Relaxed structures from a DFT study of TaF5 adsorbed on hydroxylated monoclinic ZrO2(-111), with 4.5 bridging OH per nm²

They can include metastable forms and reference structures, such as a clean host or a free molecule. Learned potentials proposed many of the starting structures, and made any amorphous part.

A slab (F5H12O78TaZr36), relaxed in r2SCAN+rVV10 with the first 45 atoms held:
132
Lattice="11.9703 0 0 -4.9808 11.1149 0 0 0 31" pbc="T T F"
H 0.136 2.003 5.001
H 6.455 5.707 5.001
H 0.808 9.414 5
H 7.439 2.711 5.131
H 1.79 6.416 5.131
H -3.862 10.115 5.135
O -0.314 2.757 5.399
O 6.005 6.461 5.4
O 0.357 10.167 5.4
O 7.946 3.331 5.665
O 2.297 7.037 5.664
O -3.355 10.739 5.665
O 10.665 0.424 6.316
O 5.014 4.129 6.315
O -0.636 7.834 6.316
O 4.149 0.677 6.63
O 8.146 0.699 6.563
Zr 9.684 2.355 6.648
O -1.501 4.382 6.631
O 2.496 4.404 6.561
Zr 4.033 6.059 6.648
O -3.155 8.109 6.562
O 4.819 8.087 6.63
Zr -1.617 9.764 6.647
Zr 3.741 2.632 7.046
Zr -1.91 6.337 7.046
Zr 4.411 10.042 7.046
Zr 6.226 0.108 7.101
Zr 0.575 3.813 7.1
Zr 6.894 7.518 7.101
O 1.75 2.014 7.175
O 8.07 5.719 7.178
O 2.42 9.424 7.178
Zr 0.501 0.4 7.405
Zr 6.821 4.106 7.405
Zr 1.17 7.811 7.405
O 5.89 2.14 7.743
O 0.24 5.845 7.743
O 6.559 9.55 7.743
O -0.659 2.231 8.026
O 5.661 5.936 8.027
O 0.011 9.641 8.027
O 8.57 3.07 8.241
O 2.919 6.775 8.241
O -2.731 10.48 8.24
O 3.798 3.016 8.979
O -1.857 6.708 8.988
O 4.469 10.434 8.989
O 6.692 0.195 9.32
O 1.022 3.898 9.31
O 7.353 7.594 9.323
O 0.238 0.316 9.543
O 6.57 4.019 9.546
O 0.914 7.731 9.546
Zr 5.56 2.027 9.836
Zr -0.09 5.74 9.842
Zr 6.22 9.445 9.866
O 4.248 0.465 10.008
O 4.912 7.873 10.007
O -1.404 4.168 10.058
Zr -0.271 2.331 10.166
Zr 6.039 6.039 10.17
Zr 0.391 9.756 10.169
Zr 8.624 3.549 10.278
Zr 2.969 7.266 10.258
Zr -2.682 10.965 10.255
O 9.746 1.735 10.448
O 4.09 5.434 10.41
O -1.557 9.134 10.41
Zr 8.449 0.147 10.598
Zr 2.771 3.868 10.567
Zr -2.879 7.573 10.579
O 1.787 1.875 10.863
O 8.108 5.556 10.909
O 2.452 9.296 10.9
O 7.297 1.995 11.11
O 1.646 5.698 11.097
O -3.994 9.407 11.097
O 4.533 2.898 11.414
O -1.109 6.603 11.435
O 5.207 10.291 11.458
O -0.21 2.792 12.202
O 6.1 6.543 12.184
O 0.44 10.242 12.191
O 3.331 7.337 12.379
O -2.314 11.068 12.388
O 8.976 3.628 12.527
O 8.162 0.098 12.724
O 2.445 3.754 12.667
O -3.211 7.469 12.675
Zr 1.542 1.75 13.02
Zr 7.829 5.501 13.046
Zr 2.167 9.197 13.035
O 0.236 0.166 13.214
Zr 7.647 2.071 13.299
O 6.555 3.89 13.269
Zr 2.149 5.803 13.31
O 0.938 7.599 13.267
Zr -3.565 9.496 13.322
Zr 4.551 3.26 13.354
Zr -1.071 7.019 13.366
Zr 5.271 10.63 13.474
O 5.756 1.474 13.704
O 6.471 8.877 13.75
Zr -1.189 3.712 13.758
O 0.187 5.244 13.776
O 4.179 5.219 13.792
Zr 4.964 7.253 13.772
O -1.473 8.95 13.78
Zr -0.694 10.956 13.792
O 9.731 1.61 14.146
O 3.309 1.761 14.127
O -2.333 5.509 14.116
O 3.97 9.13 14.064
O 0.463 2.579 14.668
O 1.06 10.015 14.739
O 6.684 6.297 14.752
O 3.008 6.839 15.023
O -2.703 10.545 15.008
F 7.846 2.639 15.337
H 1.617 10.533 15.341
H 6.498 5.612 15.403
H 2.568 7.586 15.446
H 1.796 0.114 15.487
H 0.661 2.638 15.607
F 5.513 10.922 15.646
O 10.217 3.485 15.852
F 8.131 0.271 16.098
Ta 9.563 1.554 16.151
H 9.637 4.184 16.173
F 11.123 1.492 17.205
F 8.703 2.203 17.688

A slab (F5H12O78TaZr36), relaxed in r2SCAN+rVV10 with the first 45 atoms held:
132
Lattice="11.9703 0 0 -4.9808 11.1149 0 0 0 31" pbc="T T F"
H 0.136 2.003 5.001
H 6.455 5.707 5.001
H 0.808 9.414 5
H 7.439 2.711 5.131
H 1.79 6.416 5.131
H -3.862 10.115 5.135
O -0.314 2.757 5.399
O 6.005 6.461 5.4
O 0.357 10.167 5.4
O 7.946 3.331 5.665
O 2.297 7.037 5.664
O -3.355 10.739 5.665
O 10.665 0.424 6.316
O 5.014 4.129 6.315
O -0.636 7.834 6.316
O 4.149 0.677 6.63
O 8.146 0.699 6.563
Zr 9.684 2.355 6.648
O -1.501 4.382 6.631
O 2.496 4.404 6.561
Zr 4.033 6.059 6.648
O -3.155 8.109 6.562
O 4.819 8.087 6.63
Zr -1.617 9.764 6.647
Zr 3.741 2.632 7.046
Zr -1.91 6.337 7.046
Zr 4.411 10.042 7.046
Zr 6.226 0.108 7.101
Zr 0.575 3.813 7.1
Zr 6.894 7.518 7.101
O 1.75 2.014 7.175
O 8.07 5.719 7.178
O 2.42 9.424 7.178
Zr 0.501 0.4 7.405
Zr 6.821 4.106 7.405
Zr 1.17 7.811 7.405
O 5.89 2.14 7.743
O 0.24 5.845 7.743
O 6.559 9.55 7.743
O -0.659 2.231 8.026
O 5.661 5.936 8.027
O 0.011 9.641 8.027
O 8.57 3.07 8.241
O 2.919 6.775 8.241
O -2.731 10.48 8.24
O 3.799 3.016 8.979
O -1.856 6.708 8.987
O 4.47 10.434 8.99
O 6.692 0.196 9.319
O 1.022 3.899 9.31
O 7.352 7.593 9.324
O 0.238 0.317 9.543
O 6.569 4.018 9.546
O 0.913 7.731 9.546
Zr 5.56 2.028 9.838
Zr -0.09 5.74 9.841
Zr 6.22 9.445 9.865
O 4.248 0.465 10.005
O 4.914 7.872 10.008
O -1.405 4.168 10.055
Zr -0.271 2.332 10.168
Zr 6.038 6.037 10.171
Zr 0.391 9.757 10.169
Zr 8.625 3.548 10.277
Zr 2.969 7.267 10.257
Zr -2.681 10.968 10.253
O 4.089 5.434 10.408
O -1.558 9.135 10.412
O 9.748 1.733 10.45
Zr 8.449 0.145 10.598
Zr 2.772 3.867 10.569
Zr -2.879 7.573 10.577
O 1.786 1.876 10.863
O 8.109 5.555 10.91
O 2.451 9.298 10.896
O 7.3 1.993 11.107
O 1.646 5.698 11.095
O -3.994 9.41 11.095
O 4.528 2.895 11.418
O -1.112 6.601 11.434
O 5.208 10.284 11.461
O -0.207 2.8 12.203
O 6.092 6.532 12.19
O 0.441 10.244 12.19
O 3.327 7.343 12.376
O -2.308 11.075 12.386
O 8.985 3.628 12.532
O 8.161 0.095 12.723
O 2.443 3.756 12.669
O -3.212 7.474 12.673
Zr 1.544 1.758 13.021
Zr 7.826 5.494 13.045
Zr 2.171 9.197 13.032
O 0.236 0.171 13.196
O 6.555 3.887 13.233
Zr 7.647 2.068 13.296
Zr 2.145 5.807 13.304
O 0.934 7.603 13.259
Zr -3.56 9.505 13.309
Zr 4.554 3.269 13.359
Zr -1.074 7.024 13.362
Zr 5.277 10.632 13.475
O 5.757 1.475 13.702
Zr -1.19 3.717 13.76
O 4.177 5.231 13.768
O 0.178 5.251 13.773
Zr 4.962 7.245 13.78
O 6.488 8.888 13.791
O -1.475 8.954 13.784
Zr -0.69 10.962 13.79
O 9.734 1.599 14.142
O 3.312 1.764 14.128
O -2.346 5.525 14.129
O 3.979 9.123 14.059
O 0.459 2.583 14.67
O 6.69 6.283 14.749
O 1.063 10.016 14.737
O 3 6.839 15.017
O -2.713 10.547 15.007
F 7.842 2.602 15.338
H 1.621 10.531 15.341
H 7.178 6.794 15.401
H 2.56 7.582 15.446
H 1.785 0.117 15.483
H 0.631 2.605 15.616
F 5.527 10.918 15.649
O 10.193 3.486 15.845
F 8.148 0.242 16.106
Ta 9.564 1.545 16.148
H 9.577 4.169 16.133
F 11.143 1.511 17.177
F 8.713 2.179 17.695

A slab (F5H12O78TaZr36), relaxed in r2SCAN+rVV10 with the first 45 atoms held:
132
Lattice="11.9703 0 0 -4.9808 11.1149 0 0 0 31" pbc="T T F"
H 0.136 2.003 5.001
H 6.455 5.707 5.001
H 0.808 9.414 5
H 7.439 2.711 5.131
H 1.79 6.416 5.131
H -3.862 10.115 5.135
O -0.314 2.757 5.399
O 6.005 6.461 5.4
O 0.357 10.167 5.4
O 7.946 3.331 5.665
O 2.297 7.037 5.664
O -3.355 10.739 5.665
O 10.665 0.424 6.316
O 5.014 4.129 6.315
O -0.636 7.834 6.316
O 4.149 0.677 6.63
O 8.146 0.699 6.563
Zr 9.684 2.355 6.648
O -1.501 4.382 6.631
O 2.496 4.404 6.561
Zr 4.033 6.059 6.648
O -3.155 8.109 6.562
O 4.819 8.087 6.63
Zr -1.617 9.764 6.647
Zr 3.741 2.632 7.046
Zr -1.91 6.337 7.046
Zr 4.411 10.042 7.046
Zr 6.226 0.108 7.101
Zr 0.575 3.813 7.1
Zr 6.894 7.518 7.101
O 1.75 2.014 7.175
O 8.07 5.719 7.178
O 2.42 9.424 7.178
Zr 0.501 0.4 7.405
Zr 6.821 4.106 7.405
Zr 1.17 7.811 7.405
O 5.89 2.14 7.743
O 0.24 5.845 7.743
O 6.559 9.55 7.743
O -0.659 2.231 8.026
O 5.661 5.936 8.027
O 0.011 9.641 8.027
O 8.57 3.07 8.241
O 2.919 6.775 8.241
O -2.731 10.48 8.24
O 3.799 3.017 8.979
O -1.856 6.709 8.987
O 4.47 10.434 8.99
O 6.692 0.196 9.319
O 1.022 3.899 9.31
O 7.352 7.593 9.324
O 0.238 0.317 9.543
O 6.569 4.018 9.546
O 0.914 7.731 9.546
Zr 5.56 2.029 9.838
Zr -0.09 5.74 9.841
Zr 6.22 9.446 9.865
O 4.248 0.465 10.004
O 4.914 7.872 10.007
O -1.405 4.168 10.055
Zr -0.271 2.332 10.168
Zr 6.038 6.037 10.172
Zr 0.391 9.757 10.169
Zr 8.625 3.548 10.277
Zr 2.97 7.267 10.257
Zr -2.681 10.968 10.253
O 4.09 5.434 10.408
O -1.558 9.135 10.412
O 9.748 1.733 10.45
Zr 8.449 0.146 10.598
Zr 2.772 3.867 10.568
Zr -2.879 7.573 10.577
O 1.786 1.876 10.862
O 8.109 5.555 10.91
O 2.451 9.298 10.896
O 7.3 1.993 11.107
O 1.646 5.699 11.095
O -3.994 9.41 11.095
O 4.528 2.894 11.418
O -1.112 6.601 11.434
O 5.208 10.284 11.461
O -0.207 2.801 12.203
O 6.092 6.533 12.19
O 0.442 10.245 12.19
O 3.328 7.343 12.376
O -2.307 11.076 12.386
O 8.986 3.628 12.533
O 8.162 0.095 12.723
O 2.443 3.756 12.669
O -3.212 7.474 12.673
Zr 1.545 1.758 13.021
Zr 7.826 5.494 13.045
Zr 2.171 9.197 13.032
O 0.237 0.172 13.197
O 6.555 3.888 13.231
Zr 7.648 2.069 13.297
Zr 2.145 5.807 13.304
O 0.934 7.604 13.259
Zr -3.559 9.506 13.309
Zr 4.555 3.269 13.359
Zr -1.074 7.024 13.362
Zr 5.277 10.632 13.475
O 5.758 1.476 13.704
Zr -1.189 3.716 13.759
O 4.178 5.231 13.767
O 0.178 5.251 13.773
Zr 4.963 7.245 13.779
O 6.489 8.888 13.791
O -1.474 8.954 13.783
Zr -0.689 10.963 13.79
O 9.736 1.599 14.142
O 3.312 1.765 14.128
O -2.345 5.525 14.129
O 3.98 9.123 14.059
O 0.46 2.583 14.669
O 6.69 6.283 14.748
O 1.064 10.017 14.737
O 3 6.839 15.017
O -2.711 10.549 15.007
F 7.844 2.608 15.336
H 1.622 10.534 15.339
H 7.178 6.793 15.402
H 2.56 7.581 15.447
H 1.788 0.12 15.482
H 0.635 2.613 15.614
F 5.527 10.918 15.649
O 10.197 3.486 15.846
F 8.147 0.246 16.102
Ta 9.566 1.545 16.148
H 9.581 4.167 16.136
F 11.143 1.508 17.181
F 8.713 2.18 17.693

A slab (F5H12O78TaZr36), relaxed in r2SCAN+rVV10 with the first 45 atoms held:
132
Lattice="11.9703 0 0 -4.9808 11.1149 0 0 0 31" pbc="T T F"
H 0.136 2.003 5.001
H 6.455 5.707 5.001
H 0.808 9.414 5
H 7.439 2.711 5.131
H 1.79 6.416 5.131
H -3.862 10.115 5.135
O -0.314 2.757 5.399
O 6.005 6.461 5.4
O 0.357 10.167 5.4
O 7.946 3.331 5.665
O 2.297 7.037 5.664
O -3.355 10.739 5.665
O 10.665 0.424 6.316
O 5.014 4.129 6.315
O -0.636 7.834 6.316
O 4.149 0.677 6.63
O 8.146 0.699 6.563
Zr 9.684 2.355 6.648
O -1.501 4.382 6.631
O 2.496 4.404 6.561
Zr 4.033 6.059 6.648
O -3.155 8.109 6.562
O 4.819 8.087 6.63
Zr -1.617 9.764 6.647
Zr 3.741 2.632 7.046
Zr -1.91 6.337 7.046
Zr 4.411 10.042 7.046
Zr 6.226 0.108 7.101
Zr 0.575 3.813 7.1
Zr 6.894 7.518 7.101
O 1.75 2.014 7.175
O 8.07 5.719 7.178
O 2.42 9.424 7.178
Zr 0.501 0.4 7.405
Zr 6.821 4.106 7.405
Zr 1.17 7.811 7.405
O 5.89 2.14 7.743
O 0.24 5.845 7.743
O 6.559 9.55 7.743
O -0.659 2.231 8.026
O 5.661 5.936 8.027
O 0.011 9.641 8.027
O 8.57 3.07 8.241
O 2.919 6.775 8.241
O -2.731 10.48 8.24
O 3.803 3.019 8.987
O -1.842 6.739 8.982
O 4.471 10.433 8.988
O 6.692 0.198 9.312
O 1.033 3.894 9.311
O 7.348 7.614 9.32
O 0.246 0.319 9.544
O 0.911 7.724 9.542
O 6.56 4.027 9.551
Zr 5.567 2.031 9.845
Zr -0.096 5.735 9.851
Zr 6.218 9.457 9.868
O 4.241 0.466 9.984
O -1.413 4.179 9.988
O 4.912 7.868 10.017
Zr 0.404 9.747 10.123
Zr -0.287 2.343 10.168
Zr 6.034 6.062 10.198
Zr 8.612 3.577 10.256
Zr 2.973 7.247 10.263
Zr -2.679 10.971 10.259
O 9.744 1.743 10.424
O 4.097 5.416 10.435
O -1.538 9.151 10.452
Zr 8.451 0.159 10.599
Zr 2.77 3.854 10.577
Zr -2.873 7.576 10.559
O 1.781 1.871 10.879
O 8.083 5.615 10.882
O 2.469 9.275 10.861
O 7.312 1.999 11.101
O 1.637 5.681 11.096
O -3.987 9.407 11.108
O 4.518 2.841 11.453
O -1.116 6.589 11.457
O 5.211 10.292 11.459
O 0.524 10.355 12.115
O -0.208 2.896 12.179
O 6.088 6.58 12.253
O 8.996 3.713 12.373
O 3.314 7.302 12.39
O -2.298 11.083 12.441
O 8.103 0.072 12.706
O 2.444 3.752 12.688
O -3.151 7.513 12.661
Zr 1.515 1.79 13.011
Zr 7.83 5.511 13.037
Zr 2.243 9.164 12.982
O 0.256 0.176 13.112
O 6.564 3.887 13.152
O 0.883 7.633 13.17
Zr 7.778 2.13 13.288
Zr 2.052 5.79 13.302
Zr -3.471 9.494 13.3
Zr 4.582 3.271 13.386
Zr -1.085 7.045 13.395
Zr 5.247 10.753 13.458
O 9.835 1.601 13.713
Zr -0.509 11.023 13.656
Zr -1.353 3.607 13.761
O 5.867 1.54 13.874
O 4.126 5.203 13.863
O 0.144 5.257 13.852
Zr 4.894 7.173 13.9
O -1.446 9.126 13.879
O 6.559 8.898 13.996
O 4.008 9.136 13.967
O 3.326 1.716 14.123
O -2.333 5.513 14.091
O 0.374 2.551 14.733
O 6.68 6.152 14.73
O 1.127 9.988 14.704
O 8.644 3.193 14.99
O 2.849 6.859 14.99
F -3.401 8.133 15.24
H 1.657 10.551 15.278
H 0.868 3.031 15.406
H 2.422 7.592 15.444
O -3.655 10.427 15.382
H 0.921 0.188 15.461
H 8.208 3.913 15.458
H 6.989 6.24 15.641
F 5.697 10.59 15.606
F 5.223 8.035 15.975
Ta 6.968 8.99 16.014
F 7.297 7.491 17.145
F 6.967 9.959 17.612
